Relaxed crystal structures

Rb2HfW3O12 (R-3m), relaxed in r2SCAN+rVV10:
{"group": "R-3m", "cell": {"a": 7.291, "c": 18.136}, "sites": [["Rb", "6c", 0, 0, 0.3692], ["Hf", "3a", 0, 0, 0], ["W", "9d", 0.5, 0, 0.5], ["O", "18h", 0.1234, 0.8766, 0.1842], ["O", "18h", 0.1329, 0.8671, 0.9341]]}

WO3 (P-421c), relaxed in r2SCAN+rVV10:
{"group": "P-42_1c", "cell": {"a": 7.362, "c": 7.61}, "sites": [["W", "8e", 0.2605, 0.2604, 0.2841], ["O", "8e", 0.5046, 0.2902, 0.2947], ["O", "8e", 0.2048, 0.5029, 0.2821], ["O", "8e", 0.212, 0.2113, 0.5064]]}

WO3 (P63), relaxed in r2SCAN+rVV10:
{"group": "P6_3", "cell": {"a": 7.333, "c": 7.506}, "sites": [["W", "6c", 0.4678, 0.9965, 0.2785], ["O", "6c", 0.4233, 0.2163, 0.2895], ["O", "6c", 0.5774, 0.7941, 0.2308], ["O", "6c", 0.4724, 0.9499, 0.513]]}

WO3 (P31c), relaxed in r2SCAN+rVV10:
{"group": "P31c", "cell": {"a": 7.3, "c": 7.611}, "sites": [["W", "6c", 0.4702, 0.9957, 0.281], ["O", "6c", 0.4242, 0.2178, 0.2855], ["O", "6c", 0.5767, 0.7953, 0.2303], ["O", "6c", 0.4669, 0.9516, 0.511]]}
